Relaxed structures from a DFT study of an adlayer of acac on Rh(211)

They can include metastable forms and reference structures, such as a clean host or a free molecule. Learned potentials proposed many of the starting structures, and made any amorphous part.

A slab (C5H7O2Rh120), relaxed in rev-vdW-DF2 with the first 60 atoms held:
134
Lattice="13.4753 0 0 -2.6951 13.2031 0 0 0 27.5" pbc="T T F"
Rh 6.738 0 6
Rh -0.27 1.32 6
Rh 6.199 2.641 6
Rh -0.808 3.961 6
Rh 5.66 5.281 6
Rh -1.347 6.601 6
Rh 5.121 7.922 6
Rh -1.887 9.242 6
Rh 4.582 10.562 6
Rh -2.426 11.883 6
Rh 2.156 0.44 6.778
Rh 8.624 1.76 6.778
Rh 1.617 3.081 6.778
Rh 8.085 4.401 6.778
Rh 1.078 5.721 6.778
Rh 7.546 7.042 6.778
Rh 0.539 8.362 6.778
Rh 7.007 9.682 6.778
Rh 0 11.002 6.778
Rh 6.468 12.323 6.778
Rh 11.05 0.88 7.556
Rh 4.043 2.2 7.556
Rh 10.511 3.521 7.556
Rh 3.504 4.841 7.556
Rh 9.972 6.161 7.556
Rh 2.965 7.482 7.556
Rh 9.433 8.802 7.556
Rh 2.426 10.122 7.556
Rh 8.894 11.443 7.556
Rh 1.887 12.763 7.556
Rh 0 0 8.334
Rh 6.468 1.32 8.334
Rh -0.539 2.641 8.334
Rh 5.929 3.961 8.334
Rh -1.078 5.281 8.334
Rh 5.39 6.601 8.334
Rh -1.617 7.922 8.334
Rh 4.851 9.242 8.334
Rh -2.156 10.562 8.334
Rh 4.312 11.883 8.334
Rh 8.894 0.44 9.112
Rh 1.887 1.76 9.112
Rh 8.355 3.081 9.112
Rh 1.347 4.401 9.112
Rh 7.816 5.721 9.112
Rh 0.808 7.042 9.112
Rh 7.277 8.362 9.112
Rh 0.27 9.682 9.112
Rh 6.738 11.002 9.112
Rh -0.269 12.323 9.112
Rh 4.312 0.88 9.89
Rh 10.78 2.2 9.89
Rh 3.773 3.521 9.89
Rh 10.241 4.841 9.89
Rh 3.234 6.161 9.89
Rh 9.702 7.482 9.89
Rh 2.695 8.802 9.89
Rh 9.163 10.122 9.89
Rh 2.156 11.443 9.89
Rh 8.624 12.763 9.89
Rh 13.179 1.31 10.655
Rh 6.179 2.637 10.654
Rh 12.645 3.957 10.651
Rh 5.64 5.278 10.654
Rh 12.104 6.599 10.655
Rh 5.102 7.921 10.653
Rh 11.561 9.24 10.655
Rh 4.566 10.561 10.655
Rh 11.026 11.877 10.652
Rh 4.024 13.199 10.654
Rh 2.121 0.431 11.394
Rh 8.596 1.756 11.391
Rh 1.58 3.072 11.396
Rh 8.058 4.398 11.395
Rh 1.051 5.716 11.386
Rh 7.518 7.033 11.394
Rh 0.504 8.356 11.394
Rh 6.982 9.675 11.393
Rh -0.035 10.995 11.393
Rh 6.443 12.324 11.397
Rh 11.048 0.91 12.213
Rh 4.038 2.2 12.176
Rh 10.508 3.529 12.185
Rh 3.5 4.841 12.175
Rh 9.973 6.162 12.21
Rh 2.964 7.483 12.175
Rh 9.439 8.774 12.215
Rh 2.426 10.124 12.176
Rh 8.891 11.441 12.185
Rh 1.885 12.762 12.176
Rh 0.004 0.001 13.035
Rh 6.465 1.315 13.038
Rh -0.536 2.642 13.023
Rh 5.928 3.962 13.042
Rh -1.064 5.287 13.014
Rh 5.376 6.613 13.034
Rh -1.606 7.924 13.026
Rh 4.855 9.249 13.041
Rh -2.152 10.565 13.034
Rh 4.316 11.889 13.039
Rh 8.899 0.45 13.7
Rh 1.879 1.759 13.694
Rh 8.314 3.057 13.68
Rh 1.342 4.402 13.692
Rh 7.753 5.728 13.679
Rh 0.805 7.041 13.692
Rh 7.264 8.364 13.691
Rh 0.265 9.683 13.695
Rh 6.719 11.002 13.69
Rh -0.279 12.321 13.693
Rh 4.255 0.868 14.412
Rh 3.718 3.51 14.412
Rh 10.163 4.806 14.437
Rh 3.179 6.15 14.414
Rh 2.643 8.791 14.413
Rh 9.101 10.13 14.417
Rh 2.103 11.433 14.412
Rh 8.575 12.729 14.417
Rh 10.743 2.204 14.497
Rh 9.662 7.48 14.478
H -0.359 4.75 16.103
O 11.228 2.918 16.314
C 11.054 4.238 16.373
C 9.686 4.71 16.535
O 9.925 7.12 16.521
H 8.952 3.925 16.745
C 12.269 5.04 16.744
C 9.208 6.061 16.7
H 12.09 6.118 16.665
H 7.131 5.437 16.872
H 7.403 7.214 16.912
C 7.801 6.238 17.214
H -0.938 4.793 17.787
H 7.836 6.202 18.317

A slab (C5H7O2Rh120), relaxed in rev-vdW-DF2 with the first 60 atoms held:
134
Lattice="13.4753 0 0 -2.6951 13.2031 0 0 0 27.5" pbc="T T F"
Rh 6.738 0 6
Rh -0.27 1.32 6
Rh 6.199 2.641 6
Rh -0.808 3.961 6
Rh 5.66 5.281 6
Rh -1.347 6.601 6
Rh 5.121 7.922 6
Rh -1.887 9.242 6
Rh 4.582 10.562 6
Rh -2.426 11.883 6
Rh 2.156 0.44 6.778
Rh 8.624 1.76 6.778
Rh 1.617 3.081 6.778
Rh 8.085 4.401 6.778
Rh 1.078 5.721 6.778
Rh 7.546 7.042 6.778
Rh 0.539 8.362 6.778
Rh 7.007 9.682 6.778
Rh 0 11.002 6.778
Rh 6.468 12.323 6.778
Rh 11.05 0.88 7.556
Rh 4.043 2.2 7.556
Rh 10.511 3.521 7.556
Rh 3.504 4.841 7.556
Rh 9.972 6.161 7.556
Rh 2.965 7.482 7.556
Rh 9.433 8.802 7.556
Rh 2.426 10.122 7.556
Rh 8.894 11.443 7.556
Rh 1.887 12.763 7.556
Rh 0 0 8.334
Rh 6.468 1.32 8.334
Rh -0.539 2.641 8.334
Rh 5.929 3.961 8.334
Rh -1.078 5.281 8.334
Rh 5.39 6.601 8.334
Rh -1.617 7.922 8.334
Rh 4.851 9.242 8.334
Rh -2.156 10.562 8.334
Rh 4.312 11.883 8.334
Rh 8.894 0.44 9.112
Rh 1.887 1.76 9.112
Rh 8.355 3.081 9.112
Rh 1.347 4.401 9.112
Rh 7.816 5.721 9.112
Rh 0.808 7.042 9.112
Rh 7.277 8.362 9.112
Rh 0.27 9.682 9.112
Rh 6.738 11.002 9.112
Rh -0.269 12.323 9.112
Rh 4.312 0.88 9.89
Rh 10.78 2.2 9.89
Rh 3.773 3.521 9.89
Rh 10.241 4.841 9.89
Rh 3.234 6.161 9.89
Rh 9.702 7.482 9.89
Rh 2.695 8.802 9.89
Rh 9.163 10.122 9.89
Rh 2.156 11.443 9.89
Rh 8.624 12.763 9.89
Rh 13.187 1.314 10.648
Rh 12.645 3.958 10.649
Rh 6.179 2.638 10.654
Rh 5.641 5.28 10.652
Rh 12.1 6.6 10.656
Rh 5.104 7.921 10.653
Rh 11.563 9.237 10.653
Rh 4.564 10.559 10.653
Rh 11.022 11.874 10.66
Rh 4.023 13.201 10.653
Rh 2.117 0.43 11.4
Rh 8.598 1.759 11.393
Rh 1.592 3.075 11.388
Rh 8.056 4.396 11.394
Rh 1.045 5.716 11.392
Rh 7.521 7.033 11.397
Rh 0.504 8.355 11.393
Rh 6.983 9.683 11.396
Rh -0.035 10.993 11.394
Rh 6.439 12.32 11.395
Rh 11.046 0.89 12.179
Rh 4.041 2.2 12.176
Rh 10.504 3.52 12.204
Rh 3.505 4.842 12.176
Rh 9.975 6.131 12.223
Rh 2.966 7.483 12.176
Rh 9.43 8.801 12.188
Rh 2.423 10.123 12.175
Rh 8.887 11.476 12.217
Rh 1.882 12.763 12.176
Rh 13.463 0.002 13.04
Rh 6.472 1.325 13.042
Rh -0.512 2.645 12.999
Rh 5.923 3.969 13.039
Rh -1.066 5.284 13.015
Rh 5.387 6.61 13.036
Rh -1.616 7.922 13.038
Rh 4.854 9.251 13.04
Rh -2.156 10.564 13.038
Rh 4.306 11.879 13.036
Rh 8.86 0.433 13.678
Rh 1.884 1.761 13.696
Rh 8.32 3.083 13.685
Rh 1.345 4.4 13.691
Rh 7.793 5.723 13.695
Rh 0.803 7.041 13.692
Rh 7.256 8.361 13.69
Rh 0.258 9.681 13.694
Rh 6.733 11.008 13.696
Rh -0.282 12.322 13.695
Rh 4.259 0.868 14.412
Rh 10.777 2.192 14.426
Rh 3.719 3.51 14.415
Rh 3.18 6.15 14.414
Rh 9.632 7.489 14.416
Rh 2.64 8.793 14.412
Rh 9.112 10.093 14.418
Rh 2.096 11.431 14.412
Rh 10.222 4.823 14.483
Rh 8.568 12.763 14.516
H -0.079 4.419 16.222
O 11.033 0.162 16.428
H 12.571 2.173 16.425
C 11.521 2.485 16.396
C 10.557 1.407 16.496
C 11.303 3.922 16.508
O 10.134 4.483 16.544
H 8.486 0.85 16.596
H -1.15 5.819 16.568
C -0.955 4.764 16.796
H 8.804 2.582 16.981
C 9.179 1.556 17.079
H -0.712 4.671 17.869
H 9.229 1.294 18.151

A slab (C5H7O2Rh120), relaxed in rev-vdW-DF2 with the first 60 atoms held:
134
Lattice="13.4753 0 0 -2.6951 13.2031 0 0 0 27.5" pbc="T T F"
Rh 6.738 0 6
Rh -0.27 1.32 6
Rh 6.199 2.641 6
Rh -0.808 3.961 6
Rh 5.66 5.281 6
Rh -1.347 6.601 6
Rh 5.121 7.922 6
Rh -1.887 9.242 6
Rh 4.582 10.562 6
Rh -2.426 11.883 6
Rh 2.156 0.44 6.778
Rh 8.624 1.76 6.778
Rh 1.617 3.081 6.778
Rh 8.085 4.401 6.778
Rh 1.078 5.721 6.778
Rh 7.546 7.042 6.778
Rh 0.539 8.362 6.778
Rh 7.007 9.682 6.778
Rh 0 11.002 6.778
Rh 6.468 12.323 6.778
Rh 11.05 0.88 7.556
Rh 4.043 2.2 7.556
Rh 10.511 3.521 7.556
Rh 3.504 4.841 7.556
Rh 9.972 6.161 7.556
Rh 2.965 7.482 7.556
Rh 9.433 8.802 7.556
Rh 2.426 10.122 7.556
Rh 8.894 11.443 7.556
Rh 1.887 12.763 7.556
Rh 0 0 8.334
Rh 6.468 1.32 8.334
Rh -0.539 2.641 8.334
Rh 5.929 3.961 8.334
Rh -1.078 5.281 8.334
Rh 5.39 6.601 8.334
Rh -1.617 7.922 8.334
Rh 4.851 9.242 8.334
Rh -2.156 10.562 8.334
Rh 4.312 11.883 8.334
Rh 8.894 0.44 9.112
Rh 1.887 1.76 9.112
Rh 8.355 3.081 9.112
Rh 1.347 4.401 9.112
Rh 7.816 5.721 9.112
Rh 0.808 7.042 9.112
Rh 7.277 8.362 9.112
Rh 0.27 9.682 9.112
Rh 6.738 11.002 9.112
Rh -0.269 12.323 9.112
Rh 4.312 0.88 9.89
Rh 10.78 2.2 9.89
Rh 3.773 3.521 9.89
Rh 10.241 4.841 9.89
Rh 3.234 6.161 9.89
Rh 9.702 7.482 9.89
Rh 2.695 8.802 9.89
Rh 9.163 10.122 9.89
Rh 2.156 11.443 9.89
Rh 8.624 12.763 9.89
Rh 13.188 1.317 10.656
Rh 6.182 2.638 10.655
Rh 12.651 3.954 10.656
Rh 5.636 5.28 10.655
Rh 12.108 6.596 10.652
Rh 5.098 7.917 10.653
Rh 11.569 9.238 10.651
Rh 4.562 10.556 10.652
Rh 11.03 11.879 10.653
Rh 4.018 13.195 10.656
Rh 2.125 0.443 11.407
Rh 8.594 1.752 11.391
Rh 1.592 3.056 11.428
Rh 8.063 4.395 11.388
Rh 1.05 5.709 11.39
Rh 7.511 7.034 11.393
Rh 0.508 8.354 11.391
Rh 6.974 9.674 11.393
Rh -0.028 11.003 11.39
Rh 6.434 12.314 11.393
Rh 11.047 0.879 12.177
Rh 4.056 2.211 12.179
Rh 10.512 3.518 12.178
Rh 3.502 4.818 12.203
Rh 9.97 6.16 12.176
Rh 2.963 7.474 12.173
Rh 9.429 8.8 12.175
Rh 2.423 10.124 12.174
Rh 8.892 11.443 12.176
Rh 1.88 12.782 12.203
Rh 6.455 1.311 13.02
Rh -0.537 2.638 13.044
Rh 5.951 3.964 13.017
Rh 12.386 5.288 13.033
Rh 5.393 6.6 13.038
Rh 11.854 7.923 13.036
Rh 4.851 9.242 13.036
Rh 11.313 10.554 13.029
Rh 4.316 11.88 13.038
Rh 10.779 13.198 13.032
Rh 8.882 0.438 13.692
Rh 1.887 1.753 13.743
Rh 8.345 3.075 13.695
Rh 1.308 4.422 13.681
Rh 7.809 5.718 13.694
Rh 0.789 7.041 13.688
Rh 7.266 8.359 13.694
Rh 0.253 9.675 13.688
Rh 6.727 11 13.693
Rh -0.276 12.288 13.677
Rh 10.723 2.186 14.416
Rh 10.184 4.826 14.415
Rh 3.16 6.179 14.408
Rh 9.647 7.468 14.414
Rh 2.633 8.786 14.407
Rh 9.106 10.111 14.412
Rh 2.106 11.394 14.41
Rh 8.569 12.751 14.413
Rh 4.273 0.835 14.51
Rh 3.747 3.627 14.495
O 2.67 1.445 15.821
O 5.598 1.313 16.038
C 2.901 2.701 16.267
H 0.813 3.23 16.287
H 7.338 3.399 16.353
C 5.452 2.463 16.569
C 4.223 3.203 16.592
C 1.702 3.333 16.929
H 1.873 4.396 17.14
C 6.686 3.053 17.181
H 4.241 4.124 17.177
H 7.242 2.274 17.72
H 6.473 3.903 17.839
H 1.5 2.805 17.877

A slab (C5H7O2Rh120), relaxed in rev-vdW-DF2 with the first 60 atoms held:
134
Lattice="13.4753 0 0 -2.6951 13.2031 0 0 0 27.5" pbc="T T F"
Rh 6.738 0 6
Rh -0.27 1.32 6
Rh 6.199 2.641 6
Rh -0.808 3.961 6
Rh 5.66 5.281 6
Rh -1.347 6.601 6
Rh 5.121 7.922 6
Rh -1.887 9.242 6
Rh 4.582 10.562 6
Rh -2.426 11.883 6
Rh 2.156 0.44 6.778
Rh 8.624 1.76 6.778
Rh 1.617 3.081 6.778
Rh 8.085 4.401 6.778
Rh 1.078 5.721 6.778
Rh 7.546 7.042 6.778
Rh 0.539 8.362 6.778
Rh 7.007 9.682 6.778
Rh 0 11.002 6.778
Rh 6.468 12.323 6.778
Rh 11.05 0.88 7.556
Rh 4.043 2.2 7.556
Rh 10.511 3.521 7.556
Rh 3.504 4.841 7.556
Rh 9.972 6.161 7.556
Rh 2.965 7.482 7.556
Rh 9.433 8.802 7.556
Rh 2.426 10.122 7.556
Rh 8.894 11.443 7.556
Rh 1.887 12.763 7.556
Rh 0 0 8.334
Rh 6.468 1.32 8.334
Rh -0.539 2.641 8.334
Rh 5.929 3.961 8.334
Rh -1.078 5.281 8.334
Rh 5.39 6.601 8.334
Rh -1.617 7.922 8.334
Rh 4.851 9.242 8.334
Rh -2.156 10.562 8.334
Rh 4.312 11.883 8.334
Rh 8.894 0.44 9.112
Rh 1.887 1.76 9.112
Rh 8.355 3.081 9.112
Rh 1.347 4.401 9.112
Rh 7.816 5.721 9.112
Rh 0.808 7.042 9.112
Rh 7.277 8.362 9.112
Rh 0.27 9.682 9.112
Rh 6.738 11.002 9.112
Rh -0.269 12.323 9.112
Rh 4.312 0.88 9.89
Rh 10.78 2.2 9.89
Rh 3.773 3.521 9.89
Rh 10.241 4.841 9.89
Rh 3.234 6.161 9.89
Rh 9.702 7.482 9.89
Rh 2.695 8.802 9.89
Rh 9.163 10.122 9.89
Rh 2.156 11.443 9.89
Rh 8.624 12.763 9.89
Rh 13.193 1.318 10.646
Rh 5.105 7.918 10.649
Rh 6.724 -0.001 10.653
Rh 6.184 2.633 10.657
Rh 12.641 3.959 10.651
Rh 5.644 5.274 10.654
Rh 12.105 6.596 10.652
Rh 11.565 9.239 10.653
Rh 4.566 10.56 10.652
Rh 11.029 11.878 10.655
Rh 2.135 0.435 11.386
Rh 8.596 1.735 11.428
Rh 1.584 3.075 11.393
Rh 8.061 4.382 11.395
Rh 1.045 5.714 11.393
Rh 7.517 7.035 11.391
Rh 0.504 8.354 11.392
Rh 6.971 9.693 11.427
Rh -0.036 10.995 11.392
Rh 6.439 12.318 11.429
Rh 11.046 0.885 12.172
Rh 4.044 2.201 12.177
Rh 10.512 3.493 12.203
Rh 3.503 4.84 12.177
Rh 9.971 6.152 12.174
Rh 2.961 7.48 12.175
Rh 9.427 8.807 12.175
Rh 2.42 10.122 12.176
Rh 8.867 11.463 12.214
Rh 1.884 12.762 12.175
Rh 0.024 0.012 13.003
Rh 6.462 1.326 13.042
Rh -0.532 2.646 13.023
Rh 5.93 3.963 13.04
Rh -1.075 5.284 13.035
Rh 5.388 6.598 13.034
Rh 11.855 7.924 13.036
Rh 4.836 9.224 13.012
Rh 11.313 10.569 13.037
Rh 4.293 11.884 12.991
Rh 1.879 1.762 13.692
Rh 8.34 3.081 13.694
Rh 1.34 4.401 13.693
Rh 7.799 5.722 13.689
Rh 0.794 7.039 13.691
Rh 7.268 8.338 13.69
Rh 0.251 9.68 13.69
Rh -0.282 12.323 13.69
Rh 8.866 0.426 13.818
Rh 6.708 10.972 13.783
Rh 4.25 0.872 14.41
Rh 3.717 3.51 14.415
Rh 10.178 4.842 14.408
Rh 3.176 6.151 14.413
Rh 9.651 7.457 14.412
Rh 2.63 8.787 14.413
Rh 9.135 10.065 14.416
Rh 2.089 11.422 14.417
Rh 8.658 12.716 14.441
Rh 10.761 2.275 14.455
O 5.819 11.045 15.715
C 8.992 0.165 15.974
O 11.257 1.009 16.053
C 5.439 12.209 16.081
H 3.368 11.647 16.253
C 7.745 13.167 16.277
H 8.584 1.095 16.397
H 6.423 0.154 16.75
C 4.103 12.325 16.749
H 7.699 11.279 17.328
H 9.264 12.154 17.416
C 8.172 12.266 17.409
H 4.195 11.975 17.791
H 7.868 12.723 18.369

A slab (C5H7O2Rh120), relaxed in rev-vdW-DF2 with the first 60 atoms held:
134
Lattice="13.4753 0 0 -2.6951 13.2031 0 0 0 27.5" pbc="T T F"
Rh 6.738 0 6
Rh -0.27 1.32 6
Rh 6.199 2.641 6
Rh -0.808 3.961 6
Rh 5.66 5.281 6
Rh -1.347 6.601 6
Rh 5.121 7.922 6
Rh -1.887 9.242 6
Rh 4.582 10.562 6
Rh -2.426 11.883 6
Rh 2.156 0.44 6.778
Rh 8.624 1.76 6.778
Rh 1.617 3.081 6.778
Rh 8.085 4.401 6.778
Rh 1.078 5.721 6.778
Rh 7.546 7.042 6.778
Rh 0.539 8.362 6.778
Rh 7.007 9.682 6.778
Rh 0 11.002 6.778
Rh 6.468 12.323 6.778
Rh 11.05 0.88 7.556
Rh 4.043 2.2 7.556
Rh 10.511 3.521 7.556
Rh 3.504 4.841 7.556
Rh 9.972 6.161 7.556
Rh 2.965 7.482 7.556
Rh 9.433 8.802 7.556
Rh 2.426 10.122 7.556
Rh 8.894 11.443 7.556
Rh 1.887 12.763 7.556
Rh 0 0 8.334
Rh 6.468 1.32 8.334
Rh -0.539 2.641 8.334
Rh 5.929 3.961 8.334
Rh -1.078 5.281 8.334
Rh 5.39 6.601 8.334
Rh -1.617 7.922 8.334
Rh 4.851 9.242 8.334
Rh -2.156 10.562 8.334
Rh 4.312 11.883 8.334
Rh 8.894 0.44 9.112
Rh 1.887 1.76 9.112
Rh 8.355 3.081 9.112
Rh 1.347 4.401 9.112
Rh 7.816 5.721 9.112
Rh 0.808 7.042 9.112
Rh 7.277 8.362 9.112
Rh 0.27 9.682 9.112
Rh 6.738 11.002 9.112
Rh -0.269 12.323 9.112
Rh 4.312 0.88 9.89
Rh 10.78 2.2 9.89
Rh 3.773 3.521 9.89
Rh 10.241 4.841 9.89
Rh 3.234 6.161 9.89
Rh 9.702 7.482 9.89
Rh 2.695 8.802 9.89
Rh 9.163 10.122 9.89
Rh 2.156 11.443 9.89
Rh 8.624 12.763 9.89
Rh 13.183 1.324 10.674
Rh 6.182 2.641 10.66
Rh 12.651 3.951 10.66
Rh 5.646 5.275 10.658
Rh 12.099 6.597 10.653
Rh 5.103 7.915 10.652
Rh 11.568 9.24 10.652
Rh 4.563 10.559 10.652
Rh 11.033 11.886 10.651
Rh 4.023 13.2 10.651
Rh 2.114 0.454 11.431
Rh 8.594 1.754 11.398
Rh 1.584 3.074 11.402
Rh 8.065 4.394 11.391
Rh 1.041 5.712 11.389
Rh 7.513 7.027 11.397
Rh 0.504 8.35 11.391
Rh 6.974 9.673 11.39
Rh -0.034 10.995 11.386
Rh 6.435 12.319 11.393
Rh 11.054 0.882 12.185
Rh 4.049 2.209 12.175
Rh 10.518 3.518 12.175
Rh 3.489 4.841 12.174
Rh 9.968 6.15 12.203
Rh 2.961 7.479 12.169
Rh 9.428 8.797 12.176
Rh 2.42 10.12 12.168
Rh 8.889 11.443 12.171
Rh 1.883 12.764 12.171
Rh 6.472 1.328 13.035
Rh -1.079 5.295 12.99
Rh 5.38 6.606 13.033
Rh -1.619 7.928 13.038
Rh 4.85 9.243 13.036
Rh 11.316 10.557 13.036
Rh 4.301 11.876 13.029
Rh -2.693 13.193 13.031
Rh 5.898 3.971 13.064
Rh -0.535 2.639 13.209
Rh 8.863 0.422 13.7
Rh 1.936 1.703 13.728
Rh 8.303 3.083 13.696
Rh 1.315 4.435 13.741
Rh 7.813 5.715 13.698
Rh 0.805 7.045 13.692
Rh 7.255 8.359 13.689
Rh 0.251 9.676 13.691
Rh 6.714 10.998 13.687
Rh -0.276 12.287 13.69
Rh 4.322 0.813 14.412
Rh 10.664 2.196 14.435
Rh 3.716 3.505 14.447
Rh 3.201 6.186 14.415
Rh 9.631 7.501 14.416
Rh 2.642 8.8 14.405
Rh 9.098 10.112 14.409
Rh 2.107 11.412 14.409
Rh 8.555 12.725 14.409
Rh 10.2 4.84 14.46
C -0.339 2.753 15.392
H -0.126 1.7 15.637
O 2.025 2.736 15.637
C 0.91 3.561 15.631
C 11.812 3.141 15.966
O 11.447 4.433 15.964
H 0.105 5.319 16.601
C 0.924 4.601 16.728
H 1.885 5.136 16.738
H 11.565 1.3 17.122
C 11.344 2.374 17.196
H 10.268 2.522 17.362
H 0.808 4.095 17.705
H 11.877 2.773 18.079

A slab (C10H14O4Rh120), relaxed in rev-vdW-DF2 with the first 60 atoms held:
148
Lattice="13.4753 0 0 -2.6951 13.2031 0 0 0 27.5" pbc="T T F"
Rh 6.738 0 6
Rh -0.27 1.32 6
Rh 6.199 2.641 6
Rh -0.808 3.961 6
Rh 5.66 5.281 6
Rh -1.347 6.601 6
Rh 5.121 7.922 6
Rh -1.887 9.242 6
Rh 4.582 10.562 6
Rh -2.426 11.883 6
Rh 2.156 0.44 6.778
Rh 8.624 1.76 6.778
Rh 1.617 3.081 6.778
Rh 8.085 4.401 6.778
Rh 1.078 5.721 6.778
Rh 7.546 7.042 6.778
Rh 0.539 8.362 6.778
Rh 7.007 9.682 6.778
Rh 0 11.002 6.778
Rh 6.468 12.323 6.778
Rh 11.05 0.88 7.556
Rh 4.043 2.2 7.556
Rh 10.511 3.521 7.556
Rh 3.504 4.841 7.556
Rh 9.972 6.161 7.556
Rh 2.965 7.482 7.556
Rh 9.433 8.802 7.556
Rh 2.426 10.122 7.556
Rh 8.894 11.443 7.556
Rh 1.887 12.763 7.556
Rh 0 0 8.334
Rh 6.468 1.32 8.334
Rh -0.539 2.641 8.334
Rh 5.929 3.961 8.334
Rh -1.078 5.281 8.334
Rh 5.39 6.601 8.334
Rh -1.617 7.922 8.334
Rh 4.851 9.242 8.334
Rh -2.156 10.562 8.334
Rh 4.312 11.883 8.334
Rh 8.894 0.44 9.112
Rh 1.887 1.76 9.112
Rh 8.355 3.081 9.112
Rh 1.347 4.401 9.112
Rh 7.816 5.721 9.112
Rh 0.808 7.042 9.112
Rh 7.277 8.362 9.112
Rh 0.27 9.682 9.112
Rh 6.738 11.002 9.112
Rh -0.269 12.323 9.112
Rh 4.312 0.88 9.89
Rh 10.78 2.2 9.89
Rh 3.773 3.521 9.89
Rh 10.241 4.841 9.89
Rh 3.234 6.161 9.89
Rh 9.702 7.482 9.89
Rh 2.695 8.802 9.89
Rh 9.163 10.122 9.89
Rh 2.156 11.443 9.89
Rh 8.624 12.763 9.89
Rh 12.648 3.96 10.648
Rh 5.098 7.92 10.65
Rh 4.023 13.199 10.649
Rh 13.181 1.311 10.654
Rh 6.176 2.639 10.653
Rh 5.633 5.28 10.653
Rh 12.11 6.602 10.655
Rh 11.563 9.24 10.654
Rh 4.56 10.555 10.656
Rh 11.027 11.878 10.651
Rh 2.128 0.436 11.397
Rh 8.602 1.758 11.385
Rh 1.586 3.071 11.396
Rh 8.058 4.4 11.397
Rh 1.06 5.717 11.388
Rh 7.517 7.032 11.395
Rh 0.512 8.365 11.399
Rh 6.981 9.674 11.395
Rh -0.029 10.997 11.392
Rh 6.44 12.323 11.401
Rh 11.048 0.909 12.21
Rh 4.043 2.203 12.209
Rh 10.513 3.531 12.183
Rh 3.511 4.811 12.214
Rh 9.978 6.163 12.209
Rh 2.966 7.482 12.183
Rh 9.441 8.774 12.213
Rh 2.428 10.154 12.213
Rh 8.892 11.44 12.183
Rh 1.886 12.771 12.184
Rh 0.004 -0.001 13.039
Rh 6.482 1.317 13.01
Rh 12.927 2.651 13.017
Rh 5.944 3.961 13.026
Rh -1.06 5.291 13.015
Rh 5.382 6.612 13.03
Rh -1.602 7.928 13.027
Rh 4.859 9.247 13.038
Rh -2.154 10.557 13.034
Rh 4.32 11.887 13.023
Rh 8.907 0.452 13.7
Rh 1.828 1.766 13.68
Rh 8.325 3.057 13.679
Rh 1.342 4.405 13.692
Rh 7.762 5.731 13.681
Rh 0.799 7.042 13.69
Rh 7.267 8.364 13.692
Rh 0.283 9.695 13.703
Rh 6.724 11.002 13.692
Rh -0.305 12.302 13.682
Rh 4.242 0.849 14.435
Rh 10.169 4.805 14.44
Rh 3.175 6.17 14.418
Rh 2.653 8.77 14.417
Rh 9.103 10.13 14.416
Rh 8.579 12.73 14.415
Rh 10.753 2.202 14.499
Rh 3.74 3.522 14.481
Rh 9.668 7.482 14.477
Rh 2.122 11.45 14.5
H 7.219 0.726 16.087
H -0.378 4.825 16.069
O 11.255 2.925 16.314
O 2.585 12.163 16.325
C 5.14 0.286 16.37
C 11.057 4.243 16.372
C 3.789 0.802 16.534
O 4.119 3.206 16.521
C 9.682 4.693 16.537
O 9.883 7.106 16.525
H 6.232 2.138 16.615
C 6.382 1.057 16.722
C 3.358 2.174 16.689
H 8.959 3.897 16.743
C 12.26 5.065 16.744
C 9.182 6.036 16.698
H 12.05 6.14 16.703
H 3.029 0.046 16.755
H 1.243 1.662 16.806
H 7.115 5.371 16.88
H 7.352 7.154 16.876
H 1.619 3.411 16.957
C 1.957 2.397 17.203
C 7.769 6.193 17.202
H 6.643 0.828 17.771
H -0.915 4.792 17.771
H 1.973 2.289 18.302
H 7.8 6.188 18.306
